Relaxed crystal structures

MgHf3O (Pm-3m), relaxed in r2SCAN+rVV10:
{"group": "Pm-3m", "cell": {"a": 4.442}, "sites": [["Hf", "3c", 0, 0.5, 0.5], ["Mg", "1a", 0, 0, 0], ["O", "1b", 0.5, 0.5, 0.5]]}

MgRh (Pm-3m), relaxed in r2SCAN+rVV10:
{"group": "Pm-3m", "cell": {"a": 3.08}, "sites": [["Mg", "1a", 0, 0, 0], ["Rh", "1b", 0.5, 0.5, 0.5]]}

MgIr (Pm-3m), relaxed in r2SCAN+rVV10:
{"group": "Pm-3m", "cell": {"a": 3.08}, "sites": [["Mg", "1a", 0, 0, 0], ["Ir", "1b", 0.5, 0.5, 0.5]]}

MgNi3B (Pm-3m), relaxed in r2SCAN+rVV10:
{"group": "Pm-3m", "cell": {"a": 3.816}, "sites": [["Ni", "3c", 0, 0.5, 0.5], ["Mg", "1a", 0, 0, 0], ["B", "1b", 0.5, 0.5, 0.5]]}

MgRh3B (Pm-3m), relaxed in r2SCAN+rVV10:
{"group": "Pm-3m", "cell": {"a": 4.06}, "sites": [["Rh", "3c", 0, 0.5, 0.5], ["Mg", "1a", 0, 0, 0], ["B", "1b", 0.5, 0.5, 0.5]]}

MgPt3 (Pm-3m), relaxed in r2SCAN+rVV10:
{"group": "Pm-3m", "cell": {"a": 3.914}, "sites": [["Pt", "3c", 0, 0.5, 0.5], ["Mg", "1a", 0, 0, 0]]}

MgRh3Be (Pm-3m), relaxed in r2SCAN+rVV10:
{"group": "Pm-3m", "cell": {"a": 4.11}, "sites": [["Rh", "3c", 0, 0.5, 0.5], ["Mg", "1a", 0, 0, 0], ["Be", "1b", 0.5, 0.5, 0.5]]}

MgPt3 (I4/mmm), relaxed in r2SCAN+rVV10:
{"group": "I4/mmm", "cell": {"a": 3.938, "c": 15.532}, "sites": [["Mg", "4e", 0, 0, 0.1231], ["Pt", "4c", 0, 0.5, 0], ["Pt", "4d", 0, 0.5, 0.25], ["Pt", "4e", 0, 0, 0.3757]]}

MgPt3 (R-3m), relaxed in r2SCAN+rVV10:
{"group": "R-3m", "cell": {"a": 5.214, "c": 26.211}, "sites": [["Mg", "3a", 0, 0, 0], ["Mg", "6c", 0, 0, 0.1415], ["Pt", "3b", 0, 0, 0.5], ["Pt", "6c", 0, 0, 0.333], ["Pt", "18h", 0.5021, 0.4979, 0.0863]]}
